Relaxed surfaces of BaAg2Se2 (Pnma)

Miller indices refer to the conventional cell with roughly a = 10.2 Å, b = 4.3 Å, c = 11.1 Å. A slab's termination, or an adsorbate's site, needn't be the most stable one. Unless it was free, the lattice is the bulk crystal's, which may come from another functional.

A (010) slab (24 Ag, 12 Ba and 24 Se atoms), relaxed in r2SCAN+rVV10:
60
Lattice="10.3958 0 0 0 11.2194 0 0 0 26.7123" pbc="T T F"
Se 0.906 6.605 7.178
Se 6.104 10.224 7.178
Ag 8.01 0.579 7.465
Ag 2.813 5.03 7.465
Se 10.135 1.86 7.823
Se 4.937 3.75 7.823
Ba 8.221 7.843 8.133
Ba 3.023 8.986 8.133
Ag 5.034 1.22 8.167
Ag 10.232 4.39 8.167
Ag 0.637 0.416 9.768
Ag 5.835 5.194 9.768
Ag 0.903 6.506 9.845
Ag 6.101 10.323 9.845
Se 3.331 0.183 10.139
Se 8.529 5.427 10.139
Se 5.168 7.749 10.143
Se 10.366 9.08 10.143
Ba 7.877 2.355 10.254
Ba 2.679 3.255 10.254
Se 1.92 5.838 12.134
Se 7.118 10.992 12.134
Ag 4.601 6.093 12.179
Ag 9.798 10.736 12.179
Se 0.194 2.104 12.292
Se 5.392 3.506 12.292
Ba 7.799 7.771 12.314
Ba 2.601 9.058 12.314
Ag 4.627 0.953 12.374
Ag 9.825 4.656 12.374
Ag 0.57 6.563 14.338
Ag 5.768 10.266 14.338
Ba 7.795 2.161 14.398
Ba 2.597 3.448 14.398
Se 5.004 7.713 14.42
Se 10.202 9.116 14.42
Ag 0.597 0.483 14.533
Ag 5.795 5.127 14.533
Se 3.278 0.228 14.578
Se 8.476 5.382 14.578
Ba 7.717 7.965 16.459
Ba 2.519 8.864 16.459
Se 0.03 2.139 16.57
Se 5.228 3.471 16.57
Se 1.867 5.792 16.573
Se 7.065 11.037 16.573
Ag 4.295 0.896 16.867
Ag 9.493 4.713 16.867
Ag 4.561 6.025 16.945
Ag 9.759 10.804 16.945
Ag 0.164 6.829 18.545
Ag 5.362 10 18.545
Ba 7.373 2.234 18.579
Ba 2.175 3.376 18.579
Se 5.459 7.47 18.889
Se 0.261 9.359 18.889
Ag 7.583 6.189 19.247
Ag 2.385 10.64 19.247
Se 4.292 0.995 19.534
Se 9.49 4.615 19.534

A (210) slab (32 Ag, 16 Ba and 32 Se atoms), relaxed in r2SCAN+rVV10 with the first 28 atoms held:
80
Lattice="11.2194 0 0 0 13.5751 0 0 0 29.1707" pbc="T T F"
Se 5.402 4.969 12.12
Se 0.207 11.756 12.12
Se 5.817 0.645 12.9
Se 11.012 7.433 12.9
Se 9.107 3.66 13.219
Se 7.722 10.447 13.219
Ba 9.056 0.147 13.318
Ba 7.773 6.935 13.318
Ag 6.569 3.048 13.732
Ag 10.26 9.836 13.732
Ag 0.555 2.995 13.777
Ag 5.055 9.783 13.777
Ag 4.651 5.373 14.63
Ag 10.664 5.426 14.585
Ag 0.959 12.16 14.63
Ag 6.165 12.214 14.585
Ba 3.447 1.486 15.044
Ba 2.163 8.274 15.044
Se 2.112 4.761 15.144
Se 3.497 11.549 15.144
Se 0.207 0.988 15.462
Se 5.402 7.776 15.462
Se 5.817 3.452 16.243
Se 11.012 10.24 16.243
Se 9.107 6.467 16.561
Se 7.722 13.254 16.561
Ba 9.056 2.954 16.661
Ba 7.773 9.742 16.661
Se 3.499 5.987 8.449
Ag 4.48 0.031 8.504
Ba 2.34 2.821 8.522
Ag 1.099 6.815 8.535
Ba 3.322 9.399 8.495
Se 2.064 12.764 8.517
Ag 10.91 13.565 8.503
Se 5.483 2.367 8.555
Se 0.145 9.183 8.632
Se 10.937 4.636 9.346
Se 5.798 11.399 9.379
Ba 7.796 4.146 9.903
Se 9.118 0.849 10.025
Ba 8.944 10.743 10.039
Ag 5.24 6.821 10.095
Se 7.697 7.633 10.092
Ag 6.565 0.285 10.308
Ag 10.257 7.106 10.335
Ag 0.867 0.361 10.88
Ag 4.85 2.545 11.082
Ag 0.927 9.342 11.127
Ag 5.954 9.382 11.135
Ag 10.717 2.766 11.167
Ba 2.19 5.586 11.58
Ba 3.539 12.176 11.674
Se 2.29 2.222 11.893
Se 3.436 8.756 11.89
Ag 0.495 5.38 17.165
Ag 6.444 6.049 17.247
Ag 5.144 12.336 17.187
Ag 10.258 12.658 17.197
Ag 10.926 8.009 17.481
Ag 6.119 1.37 17.721
Ag 4.429 8.301 17.825
Ag 0.774 1.279 18.069
Ba 3.399 4.257 18.338
Ba 2.115 11.288 18.313
Se 3.473 0.791 18.44
Se 2.084 7.483 18.68
Se 0.095 3.658 19.137
Se 5.296 10.469 19.092
Ag 6.563 8.213 19.638
Se 10.973 13.001 19.742
Se 6.006 5.661 19.813
Ba 9.235 5.956 19.834
Ag 6.94 3.301 19.875
Ba 7.962 12.161 19.905
Ag 9.595 1.794 19.958
Ag 0.269 8.642 20.039
Se 9.031 9.121 20.102
Ag 5.2 1.027 20.25
Se 7.41 1.371 21.402

A (101) slab (16 Ag, 8 Ba and 16 Se atoms), relaxed in r2SCAN+rVV10:
40
Lattice="4.3649 0 0 0 15.2953 0 0 0 31.4722" pbc="T T F"
Ba 1.091 7.692 9.015
Se 3.274 5.446 9.25
Ag 1.091 14.486 9.151
Se 3.274 13.079 9.254
Ag 1.091 4.108 9.558
Se 1.091 1.714 10.489
Ag 3.274 0.051 10.728
Se 3.274 9.387 10.682
Ba 1.091 12.023 11.502
Ag 3.274 6.762 11.654
Ag 1.091 8.522 12.23
Ba 3.274 3.32 12.452
Ag 1.091 0.113 12.683
Se 1.091 5.946 13.09
Se 3.274 13.998 13.459
Se 1.091 10.118 14.272
Ag 3.274 11.593 14.493
Se 1.091 2.051 14.578
Ba 3.274 7.872 15.334
Ag 1.091 4.676 15.437
Ag 3.274 2.39 16.036
Ba 1.091 14.489 16.138
Se 3.274 5.014 16.894
Ag 1.091 10.768 16.979
Se 3.274 12.243 17.2
Se 1.091 8.363 18.013
Se 3.274 1.12 18.382
Ag 3.274 6.952 18.79
Ba 1.091 3.746 19.02
Ag 3.274 13.839 19.242
Ag 1.091 0.303 19.818
Ba 3.274 10.338 19.97
Ag 1.091 7.015 20.744
Se 1.091 12.974 20.79
Se 3.274 5.351 20.983
Ag 3.274 2.957 21.914
Se 1.091 1.62 22.222
Se 1.091 9.282 22.218
Ag 3.274 7.875 22.321
Ba 3.274 14.669 22.457

A (012) slab (24 Ag, 12 Ba and 24 Se atoms), relaxed in r2SCAN+rVV10 with the first 26 atoms held:
60
Lattice="10.3958 0 0 0 14.2157 0 0 0 26.9231" pbc="T T F"
Ba 7.755 9.485 11.345
Ag 5.869 6 11.398
Se 8.489 6.274 11.612
Se 3.292 13.709 11.866
Ba 2.557 10.498 12.133
Ag 0.671 13.984 12.08
Se 5.395 3.43 12.164
Ag 0.601 7.195 12.328
Ag 9.794 4.341 12.873
Se 5.001 8.105 13.036
Ba 7.839 1.037 13.067
Ag 9.725 11.767 13.121
Se 7.104 12.042 13.334
Se 1.906 5.261 13.589
Ag 4.527 5.536 13.802
Ba 2.641 2.05 13.856
Se 10.199 9.198 13.887
Ag 4.596 12.962 14.05
Ag 5.799 10.108 14.595
Ag 5.869 3.319 14.843
Ba 7.755 6.805 14.79
Se 0.197 13.872 14.759
Se 8.489 3.594 15.057
Se 3.292 11.029 15.311
Ag 0.671 11.303 15.525
Ba 2.557 7.818 15.578
Se 8.843 8.94 7.64
Ba 7.59 11.857 8.139
Ag 6.977 7.455 8.386
Se 5.269 5.665 8.79
Se 6.888 0.591 9.243
Ag 0.353 9.83 9.298
Ag 9.651 7.242 9.494
Se 5.191 10.581 9.601
Ba 7.689 3.697 9.762
Ag 4.602 8.068 9.888
Ag 9.31 0.389 10.052
Se 1.892 7.894 10.089
Se 9.97 12.012 10.414
Ba 2.643 4.838 10.509
Ag 5.003 1.127 10.918
Se 0.201 2.417 11.148
Ag 5.706 12.597 11.141
Se 5.399 0.67 15.775
Ag 0.508 4.706 15.783
Ag 10.201 1.96 16.006
Ba 7.841 12.465 16.414
Se 4.772 5.291 16.509
Se 7.09 9.409 16.834
Ag 4.112 2.698 16.871
Ag 9.799 9.235 17.035
Ba 2.491 13.605 17.161
Se 10.389 6.722 17.322
Ag 4.453 10.061 17.429
Ag 5.551 7.473 17.625
Se 1.691 2.496 17.68
Se 0.071 11.637 18.133
Ag 1.779 9.847 18.537
Ba 2.392 5.446 18.784
Se 3.645 8.363 19.283

A (111) slab (24 Ag, 12 Ba and 24 Se atoms), relaxed in r2SCAN+rVV10 with the first 22 atoms held:
60
Lattice="11.275 0 0 1.6898 11.9194 0 0 0 27.4886" pbc="T T F"
Se 2.294 3.661 11.688
Se 2.775 10.976 12.012
Ag 1.558 6.155 12.254
Ba 10.185 3.389 12.596
Ba 10.952 9.36 12.565
Ag 6.35 2 12.902
Ag 8.368 6.369 12.854
Ag 1.886 1.454 13.229
Se 8.663 0.575 13.422
Se 7.568 8.993 13.439
Se 3.87 6.925 13.562
Se 10.785 6.354 13.927
Se 7.087 4.285 14.05
Se 4.302 0.784 14.067
Ag 12.769 11.824 14.259
Ag 6.286 6.91 14.634
Ag 8.304 11.278 14.587
Ba 3.702 3.918 14.923
Ba 4.47 9.889 14.893
Ag 1.822 7.123 15.234
Se 0.604 2.302 15.476
Se 12.361 9.617 15.8
Se 3.168 4.691 6.979
Ag 4.115 6.541 8.324
Ag 4.388 3.371 8.634
Ba 0.741 4.62 8.952
Ba 12.499 10.53 9.007
Se 10.309 1.762 9.155
Se 5.323 8.413 9.526
Ag 8.067 3.127 9.632
Ag 10.169 7.693 9.708
Se 9.351 10.192 9.736
Se 1.436 7.562 9.981
Se 5.821 2.09 10.25
Se 8.833 5.519 10.321
Ag 7.624 8.016 10.641
Ag 1.067 1.458 10.672
Ag 8.385 0.591 10.784
Ba 6.375 11.104 11.096
Ba 5.466 5.292 11.197
Ag 3.606 8.473 11.471
Ag 11.049 4.805 16.017
Ba 9.189 7.987 16.292
Ba 8.28 2.174 16.392
Ag 4.58 0.768 16.704
Ag 7.03 5.263 16.848
Ag 2.313 11.82 16.817
Se 5.821 7.759 17.168
Se 8.833 11.188 17.239
Se 1.943 5.717 17.508
Se 5.304 3.087 17.752
Ag 4.486 5.585 17.781
Ag 6.587 10.151 17.857
Se 9.332 4.865 17.963
Se 4.345 11.516 18.334
Ba 2.156 2.748 18.482
Ba 2.639 8.659 18.537
Ag 10.266 9.907 18.855
Ag 10.54 6.737 19.165
Se 11.487 8.587 20.51

A (011) slab (24 Ag, 12 Ba and 24 Se atoms), relaxed in r2SCAN+rVV10 with the first 24 atoms held:
60
Lattice="10.3958 0 0 0 12.0386 0 0 0 28.4692" pbc="T T F"
Ba 7.839 3.203 11.968
Ba 7.755 9.222 11.968
Ba 2.641 4.399 12.433
Ba 2.557 10.418 12.433
Ag 5.869 5.898 13.016
Ag 9.725 11.917 13.016
Se 7.104 0.203 13.142
Se 8.489 6.222 13.142
Ag 4.596 1.289 13.565
Ag 0.601 7.309 13.565
Se 0.197 2.364 13.984
Se 5.001 8.384 13.984
Se 5.395 3.655 14.486
Se 10.199 9.674 14.486
Ag 9.794 4.73 14.904
Ag 5.799 10.749 14.904
Se 1.906 5.817 15.327
Se 3.292 11.836 15.327
Ag 0.671 0.122 15.453
Ag 4.527 6.141 15.453
Ba 7.839 1.62 16.036
Ba 7.755 7.639 16.036
Ba 2.641 2.816 16.501
Ba 2.557 8.836 16.501
Ba 7.82 4.483 8.126
Ba 7.773 10.502 8.126
Se 6.804 1.469 8.279
Se 8.79 7.488 8.279
Ag 9.109 1.39 9.45
Ag 6.485 7.409 9.45
Ag 5.033 2.616 9.809
Se 10.343 3.721 9.822
Ag 0.165 8.635 9.809
Se 5.251 9.741 9.822
Se 5.54 5.131 10.385
Se 10.054 11.151 10.385
Ag 5.835 0.087 10.803
Ag 9.759 6.106 10.803
Se 3.338 1.347 11.258
Se 1.859 7.366 11.258
Ag 0.737 1.672 11.372
Ag 4.461 7.692 11.372
Ag 5.935 4.347 17.097
Ag 9.659 10.366 17.097
Se 8.536 4.673 17.211
Se 7.057 10.692 17.211
Ag 0.637 5.933 17.666
Ag 4.561 11.952 17.666
Se 0.342 0.888 18.084
Se 4.856 6.907 18.084
Se 5.145 2.298 18.647
Se 0.053 8.317 18.647
Ag 10.231 3.403 18.66
Ag 5.363 9.423 18.66
Ag 3.911 4.629 19.02
Ag 1.287 10.648 19.02
Se 1.606 4.55 20.19
Se 3.592 10.569 20.19
Ba 2.623 1.537 20.343
Ba 2.575 7.556 20.343

A (110) slab (24 Ag, 12 Ba and 24 Se atoms), relaxed in r2SCAN+rVV10 with the first 26 atoms held:
60
Lattice="11.2194 0 0 0 11.275 0 0 0 28.3394" pbc="T T F"
Ag 0.959 6.614 11.925
Ag 6.165 6.679 11.898
Se 9.107 0.604 12.081
Se 3.497 5.878 12.234
Ag 0.555 11.079 12.417
Ag 6.569 11.143 12.39
Se 11.012 4.302 12.895
Ba 7.773 3.702 13.147
Ba 3.447 9.262 13.18
Se 0.207 8.663 13.432
Ag 4.651 1.822 13.937
Ag 10.664 1.886 13.91
Se 7.722 7.087 14.093
Se 2.112 1.086 14.246
Ag 5.055 6.286 14.429
Ag 10.26 6.35 14.403
Se 5.817 10.785 14.908
Ba 2.163 4.47 15.192
Ba 9.056 10.185 15.16
Se 5.402 3.87 15.444
Ag 0.959 8.304 15.949
Ag 6.165 8.368 15.922
Se 9.107 2.294 16.106
Se 3.497 7.568 16.258
Ag 0.555 1.494 16.442
Ag 6.569 1.558 16.415
Se 10.361 3.018 8.067
Ag 1.506 3.84 8.176
Se 3.994 4.184 8.165
Ba 7.19 2.817 8.686
Ba 3.553 7.164 9.168
Se 0.301 6.894 9.332
Se 1.786 0.16 9.967
Ag 10.333 1.514 10.071
Ag 0.952 9.157 10.062
Se 7.74 5.417 10.225
Ag 10.363 4.496 10.281
Ag 5.117 4.596 10.492
Ag 4.277 11.196 10.48
Se 5.807 9.105 10.673
Ba 9.004 8.302 11.145
Ba 2.31 2.927 11.287
Se 5.478 2.125 11.381
Se 11.087 6.047 16.959
Ba 7.919 5.245 17.052
Ba 3.395 11.145 17.194
Se 0.198 10.342 17.666
Ag 10.726 3.576 17.847
Ag 9.887 8.251 17.86
Se 2.13 2.755 18.115
Ag 4.754 3.677 18.058
Ag 4.723 6.658 18.268
Ag 6.562 10.29 18.277
Se 7.396 8.012 18.373
Se 5.91 1.279 19.007
Ba 9.163 1.008 19.172
Ba 1.581 5.355 19.653
Se 9.604 3.988 20.174
Ag 7.116 4.332 20.164
Se 4.751 5.155 20.272
